Relaxed surfaces of Ti4CN3 (I4/mmm)

Miller indices refer to the conventional cell with roughly a = 4.3 Å, c = 8.5 Å. A slab's termination, or an adsorbate's site, needn't be the most stable one. Unless it was free, the lattice is the bulk crystal's, which may come from another functional.

A (001) slab (2 C, 6 N and 8 Ti atoms), relaxed in RPBE with the first 8 atoms held:
16
Lattice="4.2874 0 0 0 4.2874 0 0 0 21.2282" pbc="T T F"
N 0 0 9.566
Ti 2.144 0 9.566
Ti 0 2.144 9.566
C 2.144 2.144 9.566
N 2.144 0 11.722
N 0 2.144 11.722
Ti 2.144 2.144 11.662
Ti 0 0 11.782
N 2.144 0 7.37
N 0 2.144 7.37
Ti 2.144 2.144 7.53
Ti 0 0 7.555
Ti 2.144 0 13.755
Ti 0 2.144 13.755
C 0 0 13.948
N 2.144 2.144 13.862

A (001) slab (2 C, 6 N and 8 Ti atoms), relaxed in RPBE with the first 8 atoms held:
16
Lattice="4.2874 0 0 0 4.2874 0 0 0 21.2282" pbc="T T F"
N 2.144 0 6.12
N 0 2.144 6.12
Ti 0 0 6.305
Ti 2.144 2.144 6.28
N 0 0 8.316
Ti 2.144 0 8.316
Ti 0 2.144 8.316
C 2.144 2.144 8.316
Ti 0 0 10.4
Ti 2.144 2.144 10.413
N 2.144 0 10.494
N 0 2.144 10.494
Ti 2.144 0 12.486
Ti 0 2.144 12.486
N 2.144 2.144 12.598
C 0 0 12.673

A (001) slab (2 C, 6 N and 8 Ti atoms), relaxed in RPBE with the first 8 atoms held:
16
Lattice="4.2874 0 0 0 4.2874 0 0 0 21.2282" pbc="T T F"
C 0 0 6.03
N 2.144 2.144 6.116
Ti 2.144 0 6.223
Ti 0 2.144 6.223
Ti 0 0 8.197
N 2.144 0 8.256
N 0 2.144 8.256
Ti 2.144 2.144 8.316
N 0 0 10.43
Ti 2.144 0 10.355
Ti 0 2.144 10.355
C 2.144 2.144 10.439
Ti 0 0 12.41
Ti 2.144 2.144 12.441
N 2.144 0 12.596
N 0 2.144 12.596

A (001) slab with CO added as an adsorbate (5 C, 12 N, 1 O and 16 Ti atoms), relaxed in RPBE with the first 16 atoms held:
34
Lattice="4.2874 4.2874 0 -4.2874 4.2874 0 0 0 21.2282" pbc="T T F"
N 0 2.144 6.12
N -2.144 4.287 6.12
N 2.144 4.287 6.12
N 0 6.431 6.12
Ti 0 0 6.305
Ti -2.144 2.144 6.28
Ti 2.144 2.144 6.28
Ti 0 4.287 6.305
N 0 0 8.316
C -2.144 2.144 8.316
Ti 0 2.144 8.316
C 2.144 2.144 8.316
Ti -2.144 4.287 8.316
N 0 4.287 8.316
Ti 2.144 4.287 8.316
Ti 0 6.431 8.316
Ti 0 0 10.284
Ti -2.144 2.144 10.434
Ti 2.144 2.144 10.434
Ti 0 4.288 10.41
N 0 2.135 10.501
N -2.153 4.288 10.5
N 2.152 4.288 10.501
N 0 6.44 10.5
Ti -0.001 2.201 12.504
Ti -2.088 4.288 12.504
Ti 2.086 4.288 12.504
Ti 0 6.375 12.504
N -2.144 2.144 12.61
N 2.143 2.144 12.61
C -0.001 4.288 12.683
C -0.001 0.001 13.348
C -0.005 0.005 14.672
O -0.01 0.01 15.857

A (001) slab with CO added as an adsorbate (5 C, 12 N, 1 O and 16 Ti atoms), relaxed in RPBE with the first 16 atoms held:
34
Lattice="4.2874 4.2874 0 -4.2874 4.2874 0 0 0 21.2282" pbc="T T F"
C 0 0 6.03
C 0 4.287 6.03
N -2.144 2.144 6.116
N 2.144 2.144 6.116
Ti 0 2.144 6.223
Ti -2.144 4.287 6.223
Ti 2.144 4.287 6.223
Ti 0 6.431 6.223
Ti 0 0 8.197
Ti 0 4.287 8.197
Ti -2.144 2.144 8.316
N 0 2.144 8.256
Ti 2.144 2.144 8.316
N -2.144 4.287 8.256
N 2.144 4.287 8.256
N 0 6.431 8.256
N 0 0 10.391
C -2.144 2.144 10.441
Ti 0 2.115 10.379
C 2.144 2.144 10.441
Ti -2.172 4.288 10.379
N 0 4.287 10.413
Ti 2.172 4.288 10.379
Ti 0 6.46 10.379
Ti -2.144 2.144 12.445
Ti 2.144 2.143 12.445
Ti 0 4.288 12.395
Ti 0 0 12.555
N 0 2.17 12.575
N -2.116 4.287 12.574
N 2.117 4.287 12.575
N 0 6.404 12.574
C -4.278 4.281 14.746
O -4.269 4.275 15.9

A (001) slab with CO added as an adsorbate (5 C, 12 N, 1 O and 16 Ti atoms), relaxed in RPBE with the first 16 atoms held:
34
Lattice="4.2874 4.2874 0 -4.2874 4.2874 0 0 0 21.2282" pbc="T T F"
N 0 2.144 6.12
N -2.144 4.287 6.12
N 2.144 4.287 6.12
N 0 6.431 6.12
Ti 0 0 6.305
Ti -2.144 2.144 6.28
Ti 2.144 2.144 6.28
Ti 0 4.287 6.305
N 0 0 8.316
C -2.144 2.144 8.316
Ti 0 2.144 8.316
C 2.144 2.144 8.316
Ti -2.144 4.287 8.316
N 0 4.287 8.316
Ti 2.144 4.287 8.316
Ti 0 6.431 8.316
Ti -2.144 2.171 10.42
Ti -4.253 4.288 10.415
Ti -0.034 4.288 10.415
Ti -2.144 6.404 10.419
N 0 2.144 10.492
N -2.144 4.288 10.463
N 2.144 4.287 10.48
N 0 6.431 10.492
Ti 0.001 2.144 12.483
Ti 2.144 4.287 12.466
Ti -0.001 6.431 12.483
N 2.144 2.158 12.587
Ti -2.144 4.288 12.588
N 2.144 6.417 12.588
C 0.014 4.288 12.666
C 4.274 4.288 12.666
C -2.15 4.279 14.806
O -2.156 4.268 15.956

A (001) slab (4 C, 12 N and 16 Ti atoms), relaxed in RPBE with the first 16 atoms held:
32
Lattice="4.2874 4.2874 0 -4.2874 4.2874 0 0 0 21.2282" pbc="T T F"
N 0 2.144 6.12
N -2.144 4.287 6.12
N 2.144 4.287 6.12
N 0 6.431 6.12
Ti 0 0 6.305
Ti -2.144 2.144 6.28
Ti 2.144 2.144 6.28
Ti 0 4.287 6.305
N 0 0 8.316
C -2.144 2.144 8.316
Ti 0 2.144 8.316
C 2.144 2.144 8.316
Ti -2.144 4.287 8.316
N 0 4.287 8.316
Ti 2.144 4.287 8.316
Ti 0 6.431 8.316
Ti 0 0 10.399
Ti -2.144 2.144 10.412
Ti 2.144 2.144 10.412
Ti 0 4.288 10.398
N 0 2.144 10.492
N -2.144 4.288 10.492
N 2.143 4.288 10.492
N 0 6.431 10.492
Ti -0.001 2.144 12.484
Ti -2.144 4.288 12.484
Ti 2.143 4.288 12.484
Ti 0 6.432 12.484
N -2.144 2.144 12.594
N 2.143 2.144 12.594
C -0.001 0.001 12.674
C -0.001 4.288 12.674
